Relaxed structures: Cr(110) on Ta-ended TaN(0001) (ε-TaN structure)

The metal film is strained to fit the substrate, and the learned potential PET-MAD placed it. DFT then relaxed the substrate's upper half and the film's two nearest planes, with the rest of the film rigid.

The substrate's slab alone (45 N and 45 Ta atoms), relaxed in r2SCAN+rVV10:
90
Lattice="5.189 0 0 -2.5945 22.469 0 0 0 26.2999" pbc="T T F"
Ta 0 0 5.5
N 1.933 0 5.515
N 4.222 1.674 5.515
N 1.627 2.819 5.515
Ta 2.594 4.494 5.5
N 4.527 4.494 5.515
N 1.628 6.168 5.515
N 4.222 7.313 5.515
Ta 0 8.987 5.5
N 1.933 8.987 5.515
N -0.967 10.662 5.515
N 1.627 11.807 5.515
N -0.662 13.481 5.515
Ta 2.594 13.481 5.5
N 1.628 15.155 5.515
N -0.967 16.301 5.515
Ta 0 17.975 5.5
N 1.933 17.975 5.515
N -0.967 19.649 5.515
N 1.628 20.794 5.515
Ta 2.594 1.498 6.701
Ta 0 2.996 6.701
Ta 0 5.992 6.701
Ta 2.594 7.49 6.701
Ta 2.594 10.486 6.701
Ta 0 11.983 6.701
Ta 0 14.979 6.701
Ta 2.594 16.477 6.701
Ta 2.594 19.473 6.701
Ta 0 20.971 6.701
Ta 0 0 8.281
N 2.038 0 8.281
N 4.17 1.765 8.281
N 1.576 2.729 8.281
Ta 2.595 4.494 8.281
N 4.632 4.494 8.281
N 1.576 6.259 8.281
N 4.17 7.223 8.281
Ta 0 8.988 8.281
N 2.038 8.988 8.281
N -1.019 10.752 8.281
N 1.576 11.717 8.281
N -0.557 13.481 8.281
Ta 2.595 13.481 8.281
N 1.576 15.246 8.281
N -1.019 16.21 8.281
Ta 0 17.975 8.281
N 2.038 17.975 8.281
N -1.019 19.74 8.281
N 1.576 20.704 8.281
Ta 2.594 1.498 9.713
Ta 0 2.995 9.713
Ta -0.001 5.992 9.713
Ta 2.595 7.489 9.713
Ta 2.594 10.485 9.713
Ta 0 11.983 9.713
Ta -0.001 14.979 9.713
Ta 2.595 16.477 9.713
Ta 2.594 19.473 9.713
Ta 0 20.97 9.713
Ta 0 0 11.214
N 2.029 0.002 11.165
N 4.175 1.757 11.164
N 1.579 2.736 11.168
Ta 2.594 4.494 11.214
N 4.624 4.495 11.165
N 1.58 6.251 11.164
N 4.173 7.23 11.168
Ta 0 8.988 11.214
N 2.029 8.989 11.165
N -1.014 10.744 11.164
N 1.579 11.724 11.168
N -0.565 13.483 11.165
Ta 2.594 13.481 11.214
N 1.58 15.238 11.164
N -1.016 16.218 11.168
Ta 0 17.975 11.214
N 2.029 17.977 11.165
N -1.014 19.732 11.164
N 1.579 20.711 11.168
Ta 2.601 1.502 12.581
Ta -0.003 3.004 12.581
Ta 0.006 5.996 12.581
Ta 2.592 7.498 12.581
Ta 2.601 10.49 12.581
Ta -0.003 11.991 12.581
Ta 0.006 14.983 12.581
Ta 2.592 16.485 12.581
Ta 2.6 19.477 12.581
Ta -0.003 20.979 12.581

The strained film alone (80 Cr atoms), relaxed in r2SCAN+rVV10:
80
Lattice="5.189 0 0 -2.5945 22.469 0 0 0 26.2999" pbc="T T F"
Cr 2.32 1.061 14.83
Cr 4.914 1.061 14.83
Cr 0.504 3.308 14.83
Cr 3.098 3.308 14.83
Cr 1.282 5.554 14.83
Cr 3.877 5.554 14.83
Cr -0.534 7.801 14.83
Cr 2.06 7.801 14.83
Cr 0.244 10.048 14.83
Cr 2.839 10.048 14.83
Cr 1.023 12.295 14.83
Cr 3.617 12.295 14.83
Cr -0.794 14.542 14.83
Cr 1.801 14.542 14.83
Cr -0.015 16.789 14.83
Cr 2.579 16.789 14.83
Cr -1.831 19.036 14.83
Cr 0.763 19.036 14.83
Cr -1.053 21.283 14.83
Cr 1.541 21.283 14.83
Cr 1.412 2.184 16.936
Cr 4.006 2.184 16.936
Cr -0.405 4.431 16.936
Cr 2.19 4.431 16.936
Cr 0.374 6.678 16.936
Cr 2.968 6.678 16.936
Cr 1.152 8.925 16.936
Cr 3.747 8.925 16.936
Cr -0.664 11.172 16.936
Cr 1.93 11.172 16.936
Cr 0.114 13.418 16.936
Cr 2.709 13.418 16.936
Cr -1.702 15.665 16.936
Cr 0.893 15.665 16.936
Cr -0.923 17.912 16.936
Cr 1.671 17.912 16.936
Cr -0.145 20.159 16.936
Cr 2.449 20.159 16.936
Cr -1.961 22.406 16.936
Cr 0.633 22.406 16.936
Cr 2.32 1.06 19.046
Cr 4.914 1.06 19.045
Cr 0.504 3.307 19.046
Cr 3.098 3.307 19.045
Cr 1.282 5.554 19.045
Cr 3.876 5.554 19.046
Cr -0.534 7.801 19.045
Cr 2.06 7.801 19.046
Cr 0.244 10.048 19.046
Cr 2.838 10.048 19.045
Cr 1.022 12.295 19.045
Cr 3.617 12.295 19.046
Cr -0.794 14.542 19.045
Cr 1.801 14.542 19.046
Cr -0.015 16.789 19.046
Cr 2.579 16.789 19.045
Cr -1.832 19.035 19.046
Cr 0.763 19.036 19.045
Cr -1.053 21.282 19.045
Cr 1.541 21.282 19.046
Cr 1.412 2.184 21.128
Cr 4.006 2.184 21.128
Cr -0.405 4.431 21.128
Cr 2.19 4.431 21.128
Cr 0.374 6.678 21.128
Cr 2.968 6.678 21.128
Cr 1.152 8.925 21.128
Cr 3.747 8.924 21.128
Cr -0.664 11.171 21.128
Cr 1.93 11.171 21.128
Cr 0.114 13.418 21.128
Cr 2.709 13.418 21.128
Cr -1.702 15.665 21.128
Cr 0.893 15.665 21.128
Cr -0.924 17.912 21.128
Cr 1.671 17.912 21.128
Cr -0.145 20.159 21.128
Cr 2.449 20.159 21.128
Cr -1.961 22.406 21.128
Cr 0.633 22.406 21.128
